Relaxed surfaces of W4O11 (P2/m)

Miller indices refer to the conventional cell with roughly a = 8.7 Å, b = 3.8 Å, c = 6.5 Å, beta = 100.6°. A slab's termination, or an adsorbate's site, needn't be the most stable one. Unless it was free, the lattice is the bulk crystal's, which may come from another functional.

A (100) slab with H added as an adsorbate (1 H, 22 O and 8 W atoms), relaxed in RPBE with the first 17 atoms held:
31
Lattice="6.5379 0 0 0 7.6711 0 0 0 23.5856" pbc="T T F"
O 2.17 0 5.787
W 2.554 0 7.435
O 4.563 0 7.503
O 2.631 2.034 7.647
O 2.631 5.637 7.647
O 4.696 3.836 7.757
W 2.818 3.836 8.214
O 0.826 0 8.319
O 0.958 3.836 8.768
W 5.611 0 9.02
O 5.682 1.904 9.242
O 5.682 5.767 9.242
W 5.774 3.836 9.312
O 3.707 0 9.901
O 3.347 3.836 9.969
O 6.031 0 11.117
O 5.671 3.836 11.185
W 3.639 7.661 11.777
O 3.739 1.932 11.86
O 3.738 5.734 11.86
W 3.761 3.827 12.085
O 1.901 7.669 12.154
O 2.014 3.833 12.723
W 0.002 0.001 12.982
O 0.118 1.9 13.247
O 0.118 5.77 13.247
O 4.7 7.67 13.417
W 0.249 3.837 13.569
O 4.767 3.833 13.609
H 1.104 7.669 14.327
O 0.648 3.836 15.218

A (100) slab with H added as an adsorbate (1 H, 22 O and 8 W atoms), relaxed in RPBE with the first 17 atoms held:
31
Lattice="6.5379 0 0 0 7.6711 0 0 0 23.5856" pbc="T T F"
O 2.17 0 5.787
W 2.554 0 7.435
O 4.563 0 7.503
O 2.631 2.034 7.647
O 2.631 5.637 7.647
O 4.696 3.836 7.757
W 2.818 3.836 8.214
O 0.826 0 8.319
O 0.958 3.836 8.768
W 5.611 0 9.02
O 5.682 1.904 9.242
O 5.682 5.767 9.242
W 5.774 3.836 9.312
O 3.707 0 9.901
O 3.347 3.836 9.969
O 6.031 0 11.117
O 5.671 3.836 11.185
W 3.763 0.002 11.796
O 3.764 1.947 11.83
O 3.763 5.724 11.829
W 3.816 3.838 12.099
O 2.036 0 12.475
O 2.088 3.835 12.782
W 0.221 7.668 12.952
O 0.263 1.906 13.207
O 0.265 5.763 13.207
O 4.791 7.669 13.313
W 0.331 3.833 13.583
O 4.837 3.836 13.609
H 0.127 0 14.683
O 0.692 3.835 15.239

A (100) slab with H added as an adsorbate (1 H, 22 O and 8 W atoms), relaxed in RPBE with the first 17 atoms held:
31
Lattice="6.5379 0 0 0 7.6711 0 0 0 23.5856" pbc="T T F"
O 2.17 0 5.787
W 2.554 0 7.435
O 4.563 0 7.503
O 2.631 2.034 7.647
O 2.631 5.637 7.647
O 4.696 3.836 7.757
W 2.818 3.836 8.214
O 0.826 0 8.319
O 0.958 3.836 8.768
W 5.611 0 9.02
O 5.682 1.904 9.242
O 5.682 5.767 9.242
W 5.774 3.836 9.312
O 3.707 0 9.901
O 3.347 3.836 9.969
O 6.031 0 11.117
O 5.671 3.836 11.185
W 3.756 7.642 11.758
O 3.82 1.896 11.919
O 3.866 5.762 11.953
W 3.854 3.813 12.106
O 1.985 7.639 12.228
O 2.084 3.827 12.774
W 0.202 7.64 12.849
O 0.318 1.776 13.439
O 0.286 5.856 13.428
O 4.733 0.058 13.632
O 4.896 3.796 13.636
W 0.373 3.808 13.673
H 4.607 0.913 14.082
O 0.778 3.818 15.319

A (100) slab with OH added as an adsorbate (1 H, 23 O and 8 W atoms), relaxed in RPBE with the first 17 atoms held:
32
Lattice="6.5379 0 0 0 7.6711 0 0 0 23.5856" pbc="T T F"
O 2.17 0 5.787
W 2.554 0 7.435
O 4.563 0 7.503
O 2.631 2.034 7.647
O 2.631 5.637 7.647
O 4.696 3.836 7.757
W 2.818 3.836 8.214
O 0.826 0 8.319
O 0.958 3.836 8.768
W 5.611 0 9.02
O 5.682 1.904 9.242
O 5.682 5.767 9.242
W 5.774 3.836 9.312
O 3.707 0 9.901
O 3.347 3.836 9.969
O 6.031 0 11.117
O 5.671 3.836 11.185
W 3.693 0.007 11.781
O 3.741 1.94 11.837
O 3.749 5.728 11.835
W 3.772 3.843 12.078
O 1.944 7.656 12.26
O 2.037 3.834 12.715
W 0.112 7.629 12.98
O 0.154 1.93 13.095
O 0.164 5.731 13.153
O 4.735 7.661 13.348
W 0.26 3.795 13.506
O 4.77 3.827 13.604
O 0.643 0.016 14.813
O 0.645 3.744 15.166
H 0.745 0.86 15.285

A (100) slab (22 O and 8 W atoms), relaxed in RPBE with the first 17 atoms held:
30
Lattice="6.5379 0 0 0 7.6711 0 0 0 23.5856" pbc="T T F"
O 2.17 0 5.787
W 2.554 0 7.435
O 4.563 0 7.503
O 2.631 2.034 7.647
O 2.631 5.637 7.647
O 4.696 3.836 7.757
W 2.818 3.836 8.214
O 0.826 0 8.319
O 0.958 3.836 8.768
W 5.611 0 9.02
O 5.682 1.904 9.242
O 5.682 5.767 9.242
W 5.774 3.836 9.312
O 3.707 0 9.901
O 3.347 3.836 9.969
O 6.031 0 11.117
O 5.671 3.836 11.185
W 3.609 0.002 11.775
O 3.699 1.933 11.844
O 3.699 5.739 11.844
W 3.769 3.837 12.072
O 1.885 0 12.317
O 2.019 3.836 12.773
W 0.028 0 12.869
O 4.686 0 13.33
O 0.211 1.802 13.44
O 0.211 5.87 13.441
O 4.817 3.836 13.587
W 0.288 3.836 13.656
O 0.67 3.835 15.305
